Relaxed point defects in SrBa2In2Se6 (C2/m)

Each is one defect in a periodic cell, named by the atoms that it adds and removes. Nearby atoms may have rearranged, and its site needn't be the most stable one. Unless it was free, the lattice is the bulk crystal's, which may come from another functional.

In in place of one Ba atom (Ba9In11Se30Sr5, charge +2, atomic moments summing to 0.6 μB), loosely relaxed in r2SCAN+rVV10:
55
Lattice="-0.0309 0 11.1187 7.3221 -10.8497 0.1233 7.3221 10.8497 0.1233" pbc="T T T"
Sr 7.227 -2.105 0.124
Sr 7.376 2.189 0.152
Se 12.868 2.16 1.481
Se 5.693 -4.34 1.609
Se 13.039 -2.132 1.594
Se 5.754 4.376 1.587
Se 5.73 0.065 1.703
Se 8.826 -6.593 2.781
Se 8.843 -2.191 2.779
Se 1.513 0.064 2.772
Se 8.856 6.555 2.825
Se 8.851 2.175 2.865
In 7.301 -8.672 3.279
Ba 4.032 -2.139 3.343
Ba 11.381 -4.325 3.454
Ba 11.32 -0.005 3.464
Ba 4.035 2.23 3.451
Ba 11.333 4.349 3.525
In 7.416 8.696 3.526
In 7.492 -4.345 3.666
In 7.456 -0.023 3.742
In 7.467 4.346 3.709
Se 5.504 -4.276 5.363
Se 12.888 -2.131 5.447
Se 13.076 2.149 5.436
Se 5.491 4.405 5.394
Se 5.322 0.03 5.476
Se 9.163 -4.513 5.937
Se 1.903 -2.392 5.859
Se 9.011 -0.04 5.975
Se 9.141 4.312 6.008
Se 2.276 1.51 6.696
In 3.354 -0.823 7.394
In 7.11 -4.408 7.547
In 7.161 8.704 7.621
In 7.132 -8.857 7.693
In 7.047 0.114 7.715
In 7.19 4.343 7.731
Ba 3.334 -4.493 7.925
Ba 10.548 -2.195 7.921
Ba 10.56 2.121 7.984
Ba 3.393 4.365 7.969
Se 5.801 -6.621 8.446
Se 5.565 -2.018 8.538
Se 5.793 2.26 8.612
Se 5.85 6.574 8.572
Se 13.048 -0.056 8.707
Se 1.778 -1.957 9.426
Se 1.641 2.214 9.646
Se 8.736 -4.251 9.661
Se 8.868 -0.03 9.738
Se 8.995 4.336 9.833
Sr 0.053 0.008 11.075
Sr 7.212 -6.443 11.173
Sr 7.391 6.526 11.227

In in place of one Sr atom (Ba20In21Se60Sr9, charge +1), relaxed in r2SCAN+rVV10:
110
Lattice="14.6441 0 0.2466 -7.353 -10.8497 10.9955 7.353 -10.8497 -10.9955" pbc="T T T"
In 7.352 -10.849 -10.991
Se 13.073 -10.849 -9.401
Se 8.851 -10.848 -8.559
Se 16.197 -13.029 -8.188
Se 16.198 -8.666 -8.189
Ba 11.379 -13.025 -7.647
Ba 11.378 -8.672 -7.649
In 7.531 -12.985 -7.484
Ba 18.678 -10.848 -7.54
In 7.532 -8.711 -7.483
In 14.831 -10.847 -7.309
Se 5.524 -13.018 -5.838
Se 5.524 -8.685 -5.837
Se 12.849 -15.199 -5.634
Se 12.837 -10.851 -5.645
Se 12.849 -6.507 -5.635
Se 9.155 -12.951 -5.166
Se 9.156 -8.741 -5.166
Se 16.506 -15.215 -4.992
Se 16.48 -10.847 -5.002
Se 16.507 -6.479 -4.992
In 7.177 -13.008 -3.476
In 7.177 -8.694 -3.475
In 7.157 -17.347 -3.444
In 7.157 -4.355 -3.443
In 14.503 -15.202 -3.33
Ba 3.297 -13.025 -3.266
In 14.494 -10.851 -3.322
Ba 3.298 -8.674 -3.266
In 14.503 -6.501 -3.33
Ba 3.296 -17.385 -3.195
Ba 10.624 -6.522 -3.151
Ba 3.295 -4.315 -3.197
Ba 10.624 -15.177 -3.149
Ba 10.645 -10.85 -3.123
Se 5.8 -15.165 -2.585
Se 5.8 -10.851 -2.605
Se 5.801 -6.536 -2.584
Se 13.134 -13.031 -2.45
Se 13.131 -17.369 -2.432
Se 13.135 -8.671 -2.45
Se 13.133 -4.333 -2.433
Se 1.618 -15.209 -1.466
Se 1.616 -10.85 -1.473
Se 1.617 -6.491 -1.466
Se 8.934 -17.341 -1.355
Se 8.928 -13.016 -1.376
Se 8.928 -8.684 -1.377
Se 8.934 -4.359 -1.355
Se 1.516 -19.717 -1.311
Se 1.513 -1.981 -1.311
Sr -0.001 -17.374 0.001
Sr -0.001 -13.026 0.001
Sr -0.001 -8.672 0.001
Sr 7.32 -19.515 0.124
Sr 7.32 -15.178 0.124
Sr 7.321 -10.849 0.124
Sr 7.321 -6.52 0.125
Sr 7.321 -2.184 0.124
Sr 14.642 -4.324 0.247
Se 13.124 -19.713 1.557
Se 5.707 -17.34 1.603
Se 5.713 -13.014 1.625
Se 5.714 -8.683 1.625
Se 5.707 -4.357 1.603
Se 13.12 -1.985 1.558
Se 13.023 -15.207 1.713
Se 13.024 -10.848 1.721
Se 13.022 -6.489 1.713
Se 1.509 -17.365 2.682
Se 1.508 -13.026 2.698
Se 1.508 -8.667 2.699
Se 1.51 -4.329 2.681
Se 8.841 -15.162 2.832
Se 8.841 -6.533 2.834
Se 8.841 -10.847 2.852
Ba 11.346 -17.382 3.444
Ba 4.017 -15.177 3.398
Ba 3.996 -10.848 3.37
Ba 4.018 -6.521 3.396
Ba 11.345 -4.314 3.443
Ba 11.344 -13.024 3.513
Ba 11.344 -8.673 3.513
In 0.138 -15.196 3.577
In 0.147 -10.847 3.569
In 0.137 -6.496 3.576
In 7.484 -17.343 3.691
In 7.464 -13.004 3.724
In 7.464 -8.69 3.724
In 7.484 -4.352 3.691
Se -1.865 -15.22 5.239
Se -1.839 -10.851 5.249
Se -1.865 -6.482 5.239
Se 5.484 -12.957 5.411
Se 5.484 -8.748 5.411
Se 1.791 -15.192 5.881
Se 1.804 -10.847 5.892
Se 1.791 -6.498 5.881
Se 9.12 -13.014 6.084
Se 9.119 -8.681 6.085
In -0.191 -10.852 7.556
In 7.11 -12.989 7.728
In 7.11 -8.712 7.729
Ba -4.035 -10.85 7.787
Ba 3.265 -13.025 7.896
Ba 3.263 -8.674 7.894
Se -1.556 -13.033 8.437
Se -1.555 -8.669 8.436
Se 5.798 -10.85 8.811
Se 1.568 -10.85 9.649

In in place of one Ba atom (Ba19In21Se60Sr10, charge -1), relaxed in r2SCAN+rVV10:
110
Lattice="14.6441 0 0.2466 -7.353 -10.8497 10.9955 7.353 -10.8497 -10.9955" pbc="T T T"
Se 13.056 -10.849 -9.435
Se 8.877 -10.85 -8.344
Se 16.191 -13.02 -8.188
Se 16.191 -8.676 -8.189
Ba 11.373 -13.012 -7.626
Ba 11.374 -8.685 -7.629
Ba 18.683 -10.85 -7.482
In 7.509 -13.004 -7.401
In 7.512 -8.691 -7.402
In 14.803 -10.848 -7.296
Se 5.495 -13.023 -5.745
Se 5.497 -8.681 -5.745
Se 12.837 -15.208 -5.649
Se 12.819 -10.849 -5.634
Se 12.837 -6.493 -5.65
Se 9.138 -12.917 -5.124
Se 9.144 -8.786 -5.125
Se 16.477 -15.208 -4.989
Se 16.464 -10.849 -4.985
Se 16.476 -6.489 -4.992
In 7.175 -17.337 -3.439
In 7.172 -12.989 -3.426
In 14.408 -10.849 -3.353
In 7.173 -8.715 -3.428
In 7.176 -4.366 -3.441
In 14.511 -15.17 -3.288
In 14.513 -6.526 -3.289
Ba 3.302 -17.36 -3.241
Ba 10.619 -15.094 -3.154
Ba 3.271 -13.018 -3.246
In 10.514 -10.853 -3.192
Ba 3.273 -8.684 -3.248
Ba 10.62 -6.608 -3.155
Ba 3.304 -4.339 -3.246
Se 5.785 -15.188 -2.578
Se 5.758 -10.852 -2.552
Se 5.787 -6.515 -2.58
Se 13.12 -17.351 -2.452
Se 13.126 -13.05 -2.469
Se 13.134 -8.645 -2.467
Se 13.119 -4.35 -2.45
Se 1.612 -19.534 -1.472
Se 1.578 -10.851 -1.485
Se 1.614 -2.167 -1.472
Se 8.953 -17.34 -1.36
Se 1.653 -15.207 -1.424
Se 8.916 -13.002 -1.362
Se 8.916 -8.699 -1.362
Se 1.661 -6.492 -1.433
Se 8.953 -4.361 -1.361
Sr 0.001 -4.337 -0.002
Sr 7.329 -19.524 0.113
Sr 7.314 -15.185 0.106
Sr 7.337 -10.849 0.108
Sr 7.313 -6.514 0.106
Sr 7.329 -2.176 0.113
Sr 14.638 -17.365 0.244
Sr 14.635 -13.024 0.226
Sr 14.64 -8.674 0.227
Se 5.703 -17.36 1.571
Se 5.705 -13.015 1.587
Se 5.705 -8.682 1.587
Se 5.702 -4.337 1.572
Se 13.035 -19.531 1.734
Se 13.024 -15.192 1.712
Se 13.034 -10.847 1.72
Se 13.026 -6.506 1.712
Se 13.035 -2.169 1.731
Se 1.524 -17.36 2.68
Se 1.514 -13.019 2.681
Se 1.516 -8.675 2.682
Se 1.52 -4.336 2.688
Se 8.84 -15.188 2.802
Se 8.844 -10.847 2.811
Se 8.84 -6.507 2.802
Ba 4.016 -15.191 3.35
Ba 4.013 -10.849 3.361
Ba 4.015 -6.507 3.352
Ba 11.34 -17.36 3.501
Ba 11.341 -13.02 3.491
Ba 11.341 -8.676 3.491
Ba 11.341 -4.338 3.5
In 0.156 -15.194 3.557
In 0.149 -10.847 3.557
In 0.155 -6.501 3.561
In 7.465 -17.361 3.676
In 7.47 -13.019 3.679
In 7.47 -8.675 3.679
In 7.465 -4.334 3.677
Se -1.833 -15.184 5.234
Se -1.839 -10.851 5.238
Se -1.835 -6.52 5.236
Se 5.483 -13.021 5.355
Se 5.483 -8.682 5.354
Se 1.808 -15.22 5.874
Se 1.803 -10.847 5.875
Se 1.807 -6.476 5.877
Se 9.12 -13.016 6.002
Se 9.12 -8.677 6.002
In -0.182 -10.851 7.553
In 7.131 -13.03 7.68
Ba -4.05 -10.85 7.748
In 7.131 -8.673 7.679
Ba 3.267 -13.039 7.855
Ba 3.268 -8.662 7.856
Se -1.544 -13.027 8.419
Se -1.545 -8.676 8.421
Se 5.755 -10.851 8.54
Se 1.595 -10.85 9.639
Sr 7.272 -10.851 11.233
